Relaxed structures: Al0.75Ga0.25As0.3125P0.6875/In0.25Al0.75P on GaP(110)

Each layer is strained to the substrate's lattice, and an alloy is one quasirandom cell.

Bulk Al0.75Ga0.25As0.3125P0.6875, strained in its (110) plane (12 Al, 5 As, 4 Ga and 11 P atoms), relaxed in r2SCAN+rVV10:
32
Lattice="7.6863 0 0 0 10.87 0 0 0 7.8838" pbc="T T T"
Al 3.887 0.01 1.028
P 1.928 4.101 0.994
As 5.76 4.104 0.992
Al 0.041 5.493 0.991
Al 3.803 5.502 0.986
As 1.929 9.464 0.991
P 5.755 9.46 0.991
Al 7.64 10.842 0.985
As 0.006 1.347 2.97
P 3.842 1.352 2.972
Ga 5.729 2.74 3.005
Al 1.962 2.769 2.96
P 3.847 6.78 2.971
P 7.684 6.782 2.972
Al 1.922 8.114 3.005
Al 5.765 8.139 2.961
P 1.926 4.102 4.921
P 5.756 4.102 4.92
Ga 7.676 5.445 4.921
Al 3.846 5.458 4.927
P 1.932 9.472 4.92
P 5.756 9.465 4.922
Al 0 10.799 4.927
Al 3.844 10.838 4.886
Ga 5.763 2.773 6.849
Al 1.928 8.126 6.847
As 0.008 1.347 6.884
As 3.836 1.344 6.885
Al 1.923 2.807 6.897
P 3.845 6.78 6.884
P 7.684 6.783 6.882
Ga 5.758 8.147 6.894

A superlattice of the two layers (48 Al, 10 As, 8 Ga, 8 In and 54 P atoms), relaxed in r2SCAN:
128
Lattice="7.6863 0 0 0 10.87 0 0 0 31.762" pbc="T T T"
Al 7.643 0.026 0.923
Al 3.886 0.067 0.959
P 1.931 4.08 0.982
As 5.759 4.091 0.988
Al 0.044 5.481 0.978
Al 3.802 5.494 0.968
As 1.931 9.518 0.992
P 5.755 9.513 0.964
As 0.007 1.366 2.938
P 3.843 1.369 2.94
P 3.847 6.801 2.939
P 7.685 6.802 2.941
Al 5.765 8.167 2.926
Al 1.964 2.785 2.96
Ga 5.729 2.757 3.012
Al 1.923 8.14 2.986
P 1.927 4.131 4.906
P 5.754 4.13 4.912
Al 3.846 5.487 4.904
Ga 7.676 5.474 4.901
P 1.932 9.487 4.905
P 5.757 9.48 4.896
Al 0 10.815 4.892
Al 3.844 10.853 4.856
As 0.008 1.369 6.848
Ga 5.762 2.794 6.834
Al 1.927 8.147 6.834
As 3.835 1.362 6.86
Al 1.924 2.829 6.875
P 3.844 6.802 6.863
P 7.684 6.806 6.866
Ga 5.757 8.168 6.873
Al 3.802 5.526 8.849
Al 7.638 10.864 8.832
Al 3.886 0.031 8.894
P 1.928 4.123 8.853
As 5.758 4.125 8.862
Al 0.04 5.515 8.86
As 1.927 9.489 8.857
P 5.755 9.483 8.855
As 0.006 1.358 10.82
P 3.841 1.365 10.847
Al 1.961 2.781 10.81
P 3.845 6.818 10.826
P 7.684 6.808 10.841
Al 5.767 8.17 10.831
Ga 5.729 2.753 10.869
Al 1.919 8.147 10.876
P 1.934 4.121 12.756
P 5.746 4.131 12.771
Al 3.841 5.482 12.766
Ga 7.679 5.461 12.786
P 1.931 9.492 12.803
P 5.752 9.487 12.804
Al 7.683 10.819 12.785
Al 3.843 10.865 12.778
As 0.002 1.444 14.679
Al 1.947 2.84 14.736
Ga 5.742 2.83 14.716
P 3.84 6.763 14.743
Al 1.936 8.125 14.722
As 3.845 1.351 14.804
P 7.683 6.796 14.752
Ga 5.743 8.124 14.752
P 5.765 4.141 16.656
P 1.92 4.173 16.677
Al 3.859 5.485 16.736
Al 7.669 5.491 16.734
P 2.011 9.421 16.656
P 5.673 9.326 16.786
Al 3.866 10.796 16.791
In 7.658 10.829 16.777
P 3.845 1.141 18.796
In 1.949 2.76 18.774
In 5.741 2.761 18.769
P 3.936 6.643 18.803
P 7.595 6.665 18.795
In 1.933 8.132 18.806
Al 5.752 8.1 18.815
P 0.002 1.24 18.904
Al 7.674 5.45 20.83
Al 3.855 5.454 20.831
P 5.764 9.446 20.801
Al 3.863 10.842 20.839
Al 7.667 10.84 20.849
P 1.933 4.139 20.881
P 5.754 4.119 20.886
P 1.922 9.537 20.899
P 7.679 1.429 22.695
P 3.857 1.339 22.79
Al 1.944 2.735 22.771
Al 5.748 2.734 22.767
P 3.844 6.776 22.775
P 7.685 6.796 22.781
Al 1.934 8.122 22.766
Al 5.752 8.126 22.773
P 1.923 4.121 24.687
P 5.766 4.102 24.67
Al 3.856 5.449 24.739
Al 7.675 5.453 24.735
P 2.014 9.447 24.673
Al 3.865 10.833 24.737
P 5.67 9.354 24.781
In 7.662 10.858 24.752
P 3.844 1.147 26.768
In 1.949 2.764 26.814
In 5.74 2.763 26.802
P 3.936 6.627 26.798
P 7.595 6.659 26.778
In 1.936 8.127 26.799
Al 5.75 8.098 26.794
P 0.001 1.242 26.906
Al 3.858 5.462 28.847
Al 7.671 5.466 28.826
P 5.764 9.44 28.776
Al 3.863 10.834 28.801
Al 7.667 10.832 28.843
P 5.762 4.124 28.912
P 1.925 4.152 28.916
P 1.922 9.534 28.883
P 3.847 1.352 30.731
P 7.684 1.356 30.747
Al 1.925 2.727 30.794
Al 5.764 2.7 30.764
P 3.846 6.817 30.773
P 7.684 6.809 30.775
Al 1.924 8.145 30.761
Al 5.763 8.17 30.774
